Relaxed surfaces of Mg3Fe4V6O24 (P-1)

Miller indices refer to the conventional cell with roughly a = 6.8 Å, b = 8.2 Å, c = 10.0 Å, alpha = 105.4°, beta = 105.1°, gamma = 102.3°. A slab's termination, or an adsorbate's site, needn't be the most stable one. Unless it was free, the lattice is the bulk crystal's, which may come from another functional.

A (021) slab with O added as an adsorbate (12 Fe, 9 Mg, 73 O and 18 V atoms), relaxed in r2SCAN+U with the first 34 atoms held:
112
Lattice="6.6573 0 0 -2.92 22.6287 0 0 0 25.1503" pbc="T T F"
O -1.626 20.522 5.835
O 5.171 0.192 6.714
O 3.09 16.132 6.991
O 4.282 10.716 7.27
O -0.078 12.451 7.348
V -1.685 20.649 7.407
O 5.296 3.85 7.551
O 0.466 6.041 7.553
O 0.406 9.743 7.722
O -1.452 22.326 7.845
Mg 2.45 10.215 7.877
V -0.852 11.065 7.933
O 1.486 3.39 8.044
O 3.419 19.987 7.961
O -0.287 19.679 8.082
V 4.811 0.592 8.197
O 3.418 1.751 8.188
V 0.062 4.517 8.244
O 3.316 5.602 8.165
Fe 0.379 7.838 8.166
O 5.12 7.777 8.162
Fe 3.532 3.737 8.285
Fe 1.445 1.435 8.411
O 2.433 8.279 8.391
V 2.831 16.585 8.489
O 1.518 17.808 8.486
Fe 1.661 19.829 8.507
Mg 1.132 13.487 8.553
Mg -0.504 17.83 8.7
V 3.696 7.129 8.801
O 6.199 1.388 8.935
O 2.087 11.804 9.094
O 1.539 21.72 9.086
O 4.35 17.134 9.207
O 2.226 15.097 9.328
O -1.058 11.217 9.625
O -0.425 14.09 9.67
O -0.284 4.716 9.844
O 0.426 7.451 10.037
O 3.724 3.683 10.254
O 1.615 1.687 10.382
O 3.914 6.996 10.485
O 1.574 19.717 10.578
O -0.236 17.557 10.673
V 2.322 11.624 10.825
Mg 6.315 1.493 10.922
O 4.296 1.028 10.956
V 3.1 2.262 11.047
O -0.572 21.524 11.017
Fe 1.365 21.688 11.134
V -0.803 14.349 11.24
O -2.297 19.391 11.168
O 3.564 10.497 11.254
Fe 2.528 15.077 11.337
O 2.549 17.112 11.254
Fe -2.141 17.521 11.256
O 3.413 22.105 11.347
Mg 5.134 4.87 11.428
O 2.645 13.192 11.41
O 4.499 15.447 11.384
V 1.196 18.227 11.376
Fe -1.039 10.885 11.469
O 0.894 11.071 11.5
V 0.169 7.695 11.657
V -1.991 20.983 11.71
Mg 3.611 8.488 11.752
O -1.059 8.946 11.816
O 0.63 15.021 11.943
O -1.205 12.848 12.047
O 5.979 3.021 12.17
O 1.687 8.303 12.268
O -0.351 6.296 12.444
O 2.798 2.561 12.643
O 3.704 5.211 12.834
O 0.833 18.511 12.947
O 1.286 21.524 12.999
O -1.834 17.532 13.253
O -1.753 20.858 13.434
O 2.707 15.41 13.487
O -1.171 10.855 13.617
O 3.7 8.558 13.84
V 6.218 2.832 13.878
Mg 0.888 14.756 13.905
Mg -0.727 19.193 13.956
Fe -1.308 12.78 14.059
O -1.135 14.785 14.105
V 4.234 16.052 14.103
O 0.841 1.698 14.249
Fe 1.87 8.494 14.22
V 3.297 5.474 14.407
Fe 2.876 2.18 14.511
O 4.793 2.18 14.52
O -0.045 4.335 14.5
O 1.899 6.68 14.511
O 0.03 8.279 14.503
V 5.196 9.357 14.482
O 1.831 10.225 14.516
O 0.653 12.897 14.504
O 3.584 12.589 14.62
V 1.146 21.645 14.706
Mg -2.106 22.39 14.724
Fe -0.102 6.188 14.903
O 2.819 0.285 15.054
O 2.825 3.973 15.116
O 4.652 6.185 15.117
V 2.042 11.895 15.102
O 0.421 20.211 15.215
O 2.706 21.914 15.302
O 4.018 16.494 15.606
O 4.881 9.778 15.962
O 0.197 6.186 16.467
O 1.977 11.887 16.675

A (021) slab with O added as an adsorbate (12 Fe, 9 Mg, 73 O and 18 V atoms), relaxed in r2SCAN+U with the first 34 atoms held:
112
Lattice="6.6573 0 0 -2.92 22.6287 0 0 0 25.1503" pbc="T T F"
O -1.626 20.522 5.835
O 5.171 0.192 6.714
O 3.09 16.132 6.991
O 4.282 10.716 7.27
O -0.078 12.451 7.348
V -1.685 20.649 7.407
O 5.296 3.85 7.551
O 0.466 6.041 7.553
O 0.406 9.743 7.722
O -1.452 22.326 7.845
Mg 2.45 10.215 7.877
V -0.852 11.065 7.933
O 1.486 3.39 8.044
O 3.419 19.987 7.961
O -0.287 19.679 8.082
V 4.811 0.592 8.197
O 3.418 1.751 8.188
V 0.062 4.517 8.244
O 3.316 5.602 8.165
Fe 0.379 7.838 8.166
O 5.12 7.777 8.162
Fe 3.532 3.737 8.285
Fe 1.445 1.435 8.411
O 2.433 8.279 8.391
V 2.831 16.585 8.489
O 1.518 17.808 8.486
Fe 1.661 19.829 8.507
Mg 1.132 13.487 8.553
Mg -0.504 17.83 8.7
V 3.696 7.129 8.801
O 6.199 1.388 8.935
O 2.087 11.804 9.094
O 1.539 21.72 9.086
O 4.35 17.134 9.207
O 2.235 15.105 9.328
O -1.049 11.242 9.615
O -0.41 14.127 9.658
O -0.339 4.708 9.841
O 0.459 7.401 10.026
O 3.697 3.684 10.272
O 1.628 1.674 10.377
O 3.936 6.953 10.499
O 1.588 19.724 10.567
O -0.23 17.571 10.673
V 2.335 11.635 10.823
O 4.308 1.024 10.932
Mg 6.336 1.443 10.917
O -0.548 21.536 11.035
V 3.101 2.242 11.073
Fe 1.381 21.675 11.098
Mg 4.901 5.201 11.245
O 3.573 10.503 11.23
V -0.787 14.381 11.232
O -2.272 19.401 11.16
O 2.552 17.132 11.254
Fe -2.134 17.508 11.26
O 3.422 22.083 11.339
O 2.665 13.205 11.404
Fe 2.54 15.076 11.355
O 4.501 15.475 11.38
V 1.202 18.233 11.376
Fe -1.025 10.92 11.479
O 0.911 11.088 11.499
V 0.18 7.712 11.64
O -1.025 8.966 11.665
V -1.97 20.973 11.714
Mg 3.636 8.516 11.758
O 0.647 15.048 11.942
O -1.189 12.893 12.022
O 6.07 2.766 12.347
O 1.69 8.318 12.256
O -0.44 6.331 12.432
O 2.779 2.416 12.687
O 3.569 5.14 12.747
O 0.848 18.532 12.949
O 1.341 21.488 12.988
O -1.83 17.553 13.24
O -1.737 20.847 13.443
O -1.143 10.885 13.532
O 2.715 15.426 13.483
O 3.781 8.582 13.774
Mg 0.896 14.762 13.913
V 6.192 2.777 14.021
Mg -0.728 19.163 13.957
Fe -1.286 12.771 14.077
O -1.123 14.827 14.086
V 4.245 16.062 14.102
Fe 1.858 8.546 14.205
V 3.166 5.399 14.325
O -0.094 8.236 14.432
O 0.904 1.739 14.537
O -0.134 4.318 14.479
O 1.848 6.556 14.453
V 5.182 9.398 14.462
O 0.652 12.924 14.522
Fe 2.861 2.113 14.597
O 3.621 12.624 14.629
O 4.667 2.151 14.668
V 1.2 21.615 14.67
Mg -2.07 22.356 14.738
Fe -0.207 6.271 14.768
O 1.836 10.292 14.75
O 2.843 0.282 14.977
O 2.677 3.79 15.04
O 4.519 6.054 15.032
V 2.064 11.965 15.189
O 0.431 20.224 15.212
O 2.747 21.9 15.292
O 4.035 16.523 15.603
O 4.854 9.827 15.944
O 0.05 6.271 16.345
O 2.014 12.093 16.761

A (021) slab with O added as an adsorbate (12 Fe, 9 Mg, 73 O and 18 V atoms, net moment 2 μB), relaxed in r2SCAN+U with the first 34 atoms held:
112
Lattice="6.6573 0 0 -2.92 22.6287 0 0 0 25.1503" pbc="T T F"
O -1.626 20.522 5.835
O 5.171 0.192 6.714
O 3.09 16.132 6.991
O 4.282 10.716 7.27
O -0.078 12.451 7.348
V -1.685 20.649 7.407
O 5.296 3.85 7.551
O 0.466 6.041 7.553
O 0.406 9.743 7.722
O -1.452 22.326 7.845
Mg 2.45 10.215 7.877
V -0.852 11.065 7.933
O 1.486 3.39 8.044
O 3.419 19.987 7.961
O -0.287 19.679 8.082
V 4.811 0.592 8.197
O 3.418 1.751 8.188
V 0.062 4.517 8.244
O 3.316 5.602 8.165
Fe 0.379 7.838 8.166
O 5.12 7.777 8.162
Fe 3.532 3.737 8.285
Fe 1.445 1.435 8.411
O 2.433 8.279 8.391
V 2.831 16.585 8.489
O 1.518 17.808 8.486
Fe 1.661 19.829 8.507
Mg 1.132 13.487 8.553
Mg -0.504 17.83 8.7
V 3.696 7.129 8.801
O 6.199 1.388 8.935
O 2.087 11.804 9.094
O 1.539 21.72 9.086
O 4.35 17.134 9.207
O 2.227 15.103 9.329
O -1.053 11.227 9.619
O -0.419 14.096 9.674
O -0.32 4.712 9.84
O 0.466 7.408 10.019
O 3.702 3.698 10.253
O 1.621 1.69 10.382
O 3.938 6.944 10.497
O 1.58 19.726 10.574
O -0.235 17.571 10.674
V 2.33 11.629 10.824
O 4.303 1.042 10.945
Mg 6.321 1.499 10.927
V 3.102 2.263 11.049
O -0.563 21.54 11.022
Fe 1.372 21.683 11.123
O 3.568 10.496 11.241
V -0.801 14.356 11.244
O -2.287 19.406 11.178
Mg 4.964 5.092 11.295
O 2.547 17.126 11.258
Fe -2.139 17.519 11.263
O 3.416 22.115 11.348
O 2.655 13.199 11.402
Fe 2.53 15.079 11.352
O 4.498 15.46 11.381
V 1.197 18.236 11.377
Fe -1.031 10.902 11.477
O 0.904 11.077 11.5
V 0.172 7.697 11.629
Mg 3.624 8.496 11.749
O -1.037 8.947 11.697
V -1.984 20.993 11.714
O 0.632 15.029 11.945
O -1.2 12.857 12.042
O 6.021 2.991 12.226
O 1.676 8.31 12.271
O -0.414 6.308 12.41
O 2.797 2.523 12.654
O 3.59 5.175 12.791
O 0.833 18.531 12.946
O 1.297 21.533 12.994
O -1.837 17.542 13.249
O -1.749 20.878 13.44
O 2.703 15.41 13.482
O -1.138 10.83 13.581
O 3.758 8.558 13.78
V 6.232 2.901 13.912
Mg 0.883 14.748 13.912
Mg -0.739 19.189 13.954
Fe -1.301 12.749 14.076
O -1.14 14.796 14.088
V 4.235 16.048 14.1
Fe 1.838 8.529 14.2
O 0.835 1.761 14.331
V 3.236 5.454 14.369
Fe 2.881 2.169 14.514
O -0.03 4.465 14.515
O 1.808 6.554 14.5
O -0.121 8.121 14.49
V 5.163 9.345 14.482
O 0.641 12.904 14.523
O 4.813 2.262 14.553
O 3.602 12.57 14.622
V 1.151 21.645 14.695
Mg -2.111 22.414 14.721
Fe -0.157 6.239 14.792
O 1.775 10.257 14.767
O 2.823 0.298 15.035
O 4.689 6.165 14.996
O 2.815 3.966 15.109
V 2.041 11.937 15.19
O 0.425 20.218 15.209
O 2.706 21.934 15.296
O 4.022 16.494 15.603
O 4.808 9.762 15.959
O 0.105 6.264 16.372
O 1.997 12.076 16.76

A (021) slab with O2H added as an adsorbate (12 Fe, 1 H, 9 Mg, 74 O and 18 V atoms, net moment 3 μB), relaxed in r2SCAN+U with the first 34 atoms held:
114
Lattice="6.6573 0 0 -2.92 22.6287 0 0 0 25.1503" pbc="T T F"
O -1.626 20.522 5.835
O 5.171 0.192 6.714
O 3.09 16.132 6.991
O 4.282 10.716 7.27
O -0.078 12.451 7.348
V -1.685 20.649 7.407
O 5.296 3.85 7.551
O 0.466 6.041 7.553
O 0.406 9.743 7.722
O -1.452 22.326 7.845
Mg 2.45 10.215 7.877
V -0.852 11.065 7.933
O 1.486 3.39 8.044
O 3.419 19.987 7.961
O -0.287 19.679 8.082
V 4.811 0.592 8.197
O 3.418 1.751 8.188
V 0.062 4.517 8.244
O 3.316 5.602 8.165
Fe 0.379 7.838 8.166
O 5.12 7.777 8.162
Fe 3.532 3.737 8.285
Fe 1.445 1.435 8.411
O 2.433 8.279 8.391
V 2.831 16.585 8.489
O 1.518 17.808 8.486
Fe 1.661 19.829 8.507
Mg 1.132 13.487 8.553
Mg -0.504 17.83 8.7
V 3.696 7.129 8.801
O 6.199 1.388 8.935
O 2.087 11.804 9.094
O 1.539 21.72 9.086
O 4.35 17.134 9.207
O 2.228 15.102 9.328
O -1.051 11.228 9.621
O -0.42 14.103 9.668
O -0.301 4.709 9.844
O 0.453 7.39 10.035
O 3.716 3.68 10.246
O 1.612 1.687 10.38
O 3.934 6.97 10.488
O 1.578 19.724 10.575
O -0.238 17.569 10.673
V 2.329 11.631 10.824
O 4.302 1.031 10.944
Mg 6.313 1.507 10.928
V 3.1 2.252 11.04
O -0.566 21.536 11.021
Fe 1.37 21.68 11.127
O 3.57 10.499 11.239
V -0.802 14.361 11.238
O -2.294 19.405 11.173
O 2.546 17.124 11.256
Fe -2.143 17.522 11.261
Mg 5.049 4.947 11.366
O 2.652 13.2 11.403
Fe 2.528 15.082 11.35
O 4.496 15.461 11.381
V 1.194 18.234 11.378
O 3.414 22.118 11.352
Fe -1.03 10.908 11.477
O 0.905 11.075 11.502
V 0.166 7.691 11.638
Mg 3.616 8.503 11.733
O -1.035 8.942 11.698
V -1.988 20.992 11.713
O 0.631 15.031 11.943
O -1.201 12.862 12.036
O 5.973 3.039 12.195
O 1.665 8.312 12.259
O -0.386 6.285 12.478
O 2.796 2.519 12.642
O 3.541 5.174 12.709
O 0.829 18.527 12.947
O 1.29 21.53 12.997
O -1.84 17.542 13.249
O -1.755 20.872 13.438
O 2.701 15.411 13.483
O -1.148 10.842 13.57
O 3.733 8.579 13.762
V 6.215 2.889 13.894
Mg 0.88 14.749 13.91
Mg -0.741 19.19 13.955
Fe -1.308 12.756 14.071
O -1.143 14.797 14.088
V 4.232 16.051 14.101
Fe 1.821 8.537 14.198
O 0.826 1.75 14.282
V 3.226 5.444 14.297
O -0.136 8.146 14.441
Fe 2.882 2.161 14.502
O 4.804 2.207 14.53
O -0.071 4.428 14.512
O 1.788 6.557 14.545
V 5.144 9.354 14.464
O 0.638 12.904 14.522
Fe -0.156 6.254 14.623
O 3.595 12.569 14.623
V 1.141 21.645 14.699
Mg -2.125 22.414 14.713
O 1.768 10.255 14.796
O 4.665 6.166 14.878
O 2.805 0.29 15.041
O 2.834 3.965 15.08
V 2.035 11.941 15.197
O 0.42 20.214 15.211
O 2.697 21.929 15.302
O 4.019 16.495 15.604
O 4.804 9.752 15.951
O -0.048 6.31 16.419
H 1.726 5.944 16.846
O 1.992 12.097 16.767
O 0.886 5.467 16.973

A (021) slab with O2H added as an adsorbate (12 Fe, 1 H, 9 Mg, 74 O and 18 V atoms, net moment 1 μB), relaxed in r2SCAN+U with the first 34 atoms held:
114
Lattice="6.6573 0 0 -2.92 22.6287 0 0 0 25.1503" pbc="T T F"
O -1.626 20.522 5.835
O 5.171 0.192 6.714
O 3.09 16.132 6.991
O 4.282 10.716 7.27
O -0.078 12.451 7.348
V -1.685 20.649 7.407
O 5.296 3.85 7.551
O 0.466 6.041 7.553
O 0.406 9.743 7.722
O -1.452 22.326 7.845
Mg 2.45 10.215 7.877
V -0.852 11.065 7.933
O 1.486 3.39 8.044
O 3.419 19.987 7.961
O -0.287 19.679 8.082
V 4.811 0.592 8.197
O 3.418 1.751 8.188
V 0.062 4.517 8.244
O 3.316 5.602 8.165
Fe 0.379 7.838 8.166
O 5.12 7.777 8.162
Fe 3.532 3.737 8.285
Fe 1.445 1.435 8.411
O 2.433 8.279 8.391
V 2.831 16.585 8.489
O 1.518 17.808 8.486
Fe 1.661 19.829 8.507
Mg 1.132 13.487 8.553
Mg -0.504 17.83 8.7
V 3.696 7.129 8.801
O 6.199 1.388 8.935
O 2.087 11.804 9.094
O 1.539 21.72 9.086
O 4.35 17.134 9.207
O 2.233 15.101 9.327
O -1.049 11.235 9.619
O -0.416 14.114 9.661
O -0.313 4.718 9.841
O 0.486 7.399 10.031
O 3.69 3.695 10.255
O 1.607 1.687 10.382
O 3.933 6.955 10.493
O 1.571 19.727 10.577
O -0.237 17.571 10.673
V 2.339 11.627 10.822
Mg 6.304 1.486 10.918
O 4.281 1.032 10.952
O -0.58 21.534 11.018
V 3.086 2.262 11.053
Fe 1.354 21.68 11.128
O 3.58 10.492 11.236
V -0.792 14.372 11.234
O -2.302 19.402 11.153
Fe 2.537 15.077 11.348
O 2.545 17.125 11.252
Fe -2.143 17.52 11.256
Mg 5.01 4.973 11.357
O 2.66 13.196 11.402
O 4.5 15.466 11.378
V 1.195 18.234 11.378
O 3.396 22.107 11.351
Fe -1.023 10.92 11.477
O 0.915 11.07 11.496
V 0.194 7.707 11.63
Mg 3.641 8.495 11.749
O -1.008 8.947 11.684
V -2.001 20.983 11.706
O 0.642 15.039 11.939
O -1.187 12.876 12.03
O 5.934 3.011 12.16
O 1.689 8.302 12.28
O -0.396 6.296 12.45
O 2.76 2.546 12.649
O 3.652 5.17 12.87
O 0.834 18.525 12.949
O 1.266 21.538 13.003
O -1.84 17.546 13.24
O -1.771 20.847 13.431
O -1.128 10.863 13.547
O 2.714 15.413 13.478
O 3.797 8.566 13.772
V 6.174 2.824 13.85
Mg 0.895 14.758 13.908
Mg -0.745 19.177 13.95
Fe -1.281 12.767 14.073
O -1.123 14.811 14.083
V 4.243 16.053 14.097
O 0.774 1.675 14.229
Fe 1.878 8.538 14.227
V 3.236 5.43 14.444
Fe 2.83 2.154 14.507
O 4.74 2.231 14.533
O -0.036 4.329 14.476
Fe -0.219 6.224 14.525
O -0.088 8.196 14.495
V 5.191 9.384 14.472
O 0.661 12.915 14.521
O 1.874 6.577 14.58
O 3.627 12.603 14.631
V 1.114 21.644 14.704
Mg -2.147 22.367 14.712
O 1.839 10.277 14.776
O 2.774 0.285 15.054
O 2.68 3.931 15.194
O 4.626 6.091 15.164
V 2.069 11.959 15.196
O 0.394 20.211 15.213
O 2.67 21.919 15.311
O 4.03 16.503 15.6
O 4.846 9.816 15.949
H 1.376 4.569 16.243
O 0.193 5.979 16.673
O 2.018 12.101 16.766
O 0.994 5.014 17.06

A (021) slab with O2H added as an adsorbate (12 Fe, 1 H, 9 Mg, 74 O and 18 V atoms, net moment 1 μB), relaxed in r2SCAN+U with the first 34 atoms held:
114
Lattice="6.6573 0 0 -2.92 22.6287 0 0 0 25.1503" pbc="T T F"
O -1.626 20.522 5.835
O 5.171 0.192 6.714
O 3.09 16.132 6.991
O 4.282 10.716 7.27
O -0.078 12.451 7.348
V -1.685 20.649 7.407
O 5.296 3.85 7.551
O 0.466 6.041 7.553
O 0.406 9.743 7.722
O -1.452 22.326 7.845
Mg 2.45 10.215 7.877
V -0.852 11.065 7.933
O 1.486 3.39 8.044
O 3.419 19.987 7.961
O -0.287 19.679 8.082
V 4.811 0.592 8.197
O 3.418 1.751 8.188
V 0.062 4.517 8.244
O 3.316 5.602 8.165
Fe 0.379 7.838 8.166
O 5.12 7.777 8.162
Fe 3.532 3.737 8.285
Fe 1.445 1.435 8.411
O 2.433 8.279 8.391
V 2.831 16.585 8.489
O 1.518 17.808 8.486
Fe 1.661 19.829 8.507
Mg 1.132 13.487 8.553
Mg -0.504 17.83 8.7
V 3.696 7.129 8.801
O 6.199 1.388 8.935
O 2.087 11.804 9.094
O 1.539 21.72 9.086
O 4.35 17.134 9.207
O 2.233 15.101 9.327
O -1.048 11.236 9.619
O -0.416 14.116 9.661
O -0.31 4.717 9.841
O 0.486 7.397 10.034
O 3.69 3.692 10.255
O 1.606 1.687 10.382
O 3.931 6.961 10.492
O 1.57 19.727 10.577
O -0.238 17.571 10.674
V 2.341 11.628 10.822
Mg 6.303 1.484 10.917
O 4.279 1.031 10.952
O -0.582 21.533 11.018
V 3.085 2.261 11.053
Fe 1.352 21.68 11.128
O 3.583 10.495 11.237
V -0.792 14.373 11.233
O -2.304 19.402 11.152
Fe 2.537 15.078 11.348
O 2.545 17.126 11.253
Fe -2.143 17.52 11.256
Mg 5.027 4.952 11.368
O 2.661 13.197 11.402
O 4.5 15.466 11.378
V 1.194 18.234 11.379
O 3.395 22.106 11.351
Fe -1.022 10.92 11.476
O 0.916 11.072 11.496
V 0.196 7.707 11.632
Mg 3.643 8.498 11.747
O -1.005 8.947 11.683
V -2.003 20.982 11.706
O 0.642 15.04 11.939
O -1.186 12.877 12.03
O 5.926 3.011 12.153
O 1.69 8.307 12.278
O -0.391 6.295 12.458
O 2.758 2.546 12.65
O 3.659 5.163 12.866
O 0.833 18.526 12.95
O 1.264 21.54 13.004
O -1.839 17.547 13.24
O -1.773 20.847 13.431
O -1.125 10.864 13.547
O 2.714 15.414 13.479
V 6.167 2.822 13.845
O 3.798 8.57 13.77
Mg 0.895 14.762 13.908
Mg -0.746 19.178 13.951
Fe -1.277 12.767 14.072
O -1.123 14.812 14.083
V 4.243 16.054 14.097
O 0.768 1.673 14.224
Fe 1.878 8.543 14.224
V 3.24 5.433 14.436
Fe 2.821 2.157 14.507
O 4.734 2.235 14.531
O -0.042 4.327 14.462
Fe -0.214 6.221 14.533
O -0.085 8.195 14.494
V 5.194 9.383 14.471
O 0.664 12.917 14.519
O 1.882 6.577 14.569
O 3.63 12.603 14.63
V 1.111 21.647 14.705
Mg -2.15 22.366 14.711
O 1.839 10.279 14.776
O 2.77 0.288 15.055
O 2.677 3.936 15.198
O 4.625 6.099 15.157
V 2.072 11.961 15.194
O 0.392 20.215 15.214
O 2.667 21.921 15.312
O 4.032 16.504 15.6
O 4.849 9.815 15.948
H 1.458 4.583 16.233
O 0.211 5.953 16.661
O 2.021 12.105 16.765
O 1.003 4.983 17.045

A (021) slab (12 Fe, 9 Mg, 72 O and 18 V atoms), relaxed in r2SCAN+U with the first 34 atoms held:
111
Lattice="6.6573 0 0 -2.92 22.6287 0 0 0 25.1503" pbc="T T F"
O -1.626 20.522 5.835
O 5.171 0.192 6.714
O 3.09 16.132 6.991
O 4.282 10.716 7.27
O -0.078 12.451 7.348
V -1.685 20.649 7.407
O 5.296 3.85 7.551
O 0.466 6.041 7.553
O 0.406 9.743 7.722
O -1.452 22.326 7.845
Mg 2.45 10.215 7.877
V -0.852 11.065 7.933
O 1.486 3.39 8.044
O 3.419 19.987 7.961
O -0.287 19.679 8.082
V 4.811 0.592 8.197
O 3.418 1.751 8.188
V 0.062 4.517 8.244
O 3.316 5.602 8.165
Fe 0.379 7.838 8.166
O 5.12 7.777 8.162
Fe 3.532 3.737 8.285
Fe 1.445 1.435 8.411
O 2.433 8.279 8.391
V 2.831 16.585 8.489
O 1.518 17.808 8.486
Fe 1.661 19.829 8.507
Mg 1.132 13.487 8.553
Mg -0.504 17.83 8.7
V 3.696 7.129 8.801
O 6.199 1.388 8.935
O 2.087 11.804 9.094
O 1.539 21.72 9.086
O 4.35 17.134 9.207
O 2.232 15.099 9.328
O -1.052 11.233 9.618
O -0.417 14.108 9.663
O -0.322 4.725 9.838
O 0.498 7.408 10.031
O 3.691 3.697 10.252
O 1.61 1.686 10.386
O 3.932 6.95 10.493
O 1.575 19.723 10.575
O -0.235 17.564 10.672
V 2.335 11.621 10.822
Mg 6.309 1.49 10.923
O 4.289 1.033 10.954
O -0.572 21.532 11.018
V 3.092 2.26 11.051
Fe 1.363 21.679 11.132
O 3.575 10.483 11.235
V -0.793 14.366 11.236
O -2.296 19.399 11.158
Fe 2.536 15.074 11.349
O 2.548 17.12 11.254
Fe -2.141 17.518 11.259
O 3.406 22.106 11.349
Mg 4.977 4.967 11.355
O 2.655 13.188 11.404
O 4.5 15.459 11.378
V 1.197 18.23 11.375
Fe -1.03 10.92 11.476
O 0.91 11.059 11.493
V 0.195 7.711 11.623
O -1.012 8.939 11.675
V -1.993 20.982 11.707
Mg 3.632 8.486 11.752
O 0.641 15.03 11.942
O -1.192 12.868 12.031
O 5.96 3.023 12.168
O 1.685 8.28 12.289
O -0.399 6.269 12.42
O 2.791 2.564 12.646
O 3.64 5.232 12.899
O 0.835 18.521 12.945
O 1.282 21.53 13.002
O -1.836 17.535 13.244
O -1.758 20.848 13.431
O -1.143 10.847 13.542
O 2.714 15.399 13.478
O 3.782 8.541 13.772
V 6.21 2.817 13.858
Mg 0.896 14.735 13.909
Mg -0.738 19.175 13.952
Fe -1.291 12.752 14.075
O -1.126 14.793 14.084
V 4.244 16.041 14.097
O 0.824 1.675 14.215
Fe 1.87 8.504 14.255
Fe -0.225 6.193 14.391
O -0.103 8.177 14.444
Fe 2.874 2.147 14.506
O 4.793 2.161 14.508
O -0.036 4.327 14.512
V 3.252 5.441 14.494
V 5.182 9.363 14.463
O 0.653 12.889 14.521
O 3.616 12.576 14.632
O 1.821 6.554 14.671
V 1.137 21.634 14.706
Mg -2.122 22.37 14.716
O 1.829 10.244 14.804
O 2.802 0.274 15.06
O 2.817 3.913 15.165
O 4.685 6.098 15.182
V 2.059 11.934 15.203
O 0.413 20.201 15.211
O 2.696 21.902 15.309
O 4.03 16.487 15.6
O 4.861 9.783 15.948
O 2.01 12.092 16.772
